Relaxed crystal structures

CuPt2Te6 (P-31m), relaxed in r2SCAN+D4:
{"group": "P-31m", "cell": {"a": 6.968, "c": 5.241}, "sites": [["Cu", "1a", 0, 0, 0], ["Pt", "2c", "1/3", "2/3", 0], ["Te", "6k", 0.335, 0, 0.2619]]}

Pt2AlTe6 (P-31m), relaxed in r2SCAN+D4:
{"group": "P-31m", "cell": {"a": 6.93, "c": 5.758}, "sites": [["Al", "1a", 0, 0, 0], ["Pt", "2c", "1/3", "2/3", 0], ["Te", "6k", 0.3391, 0, 0.2477]]}
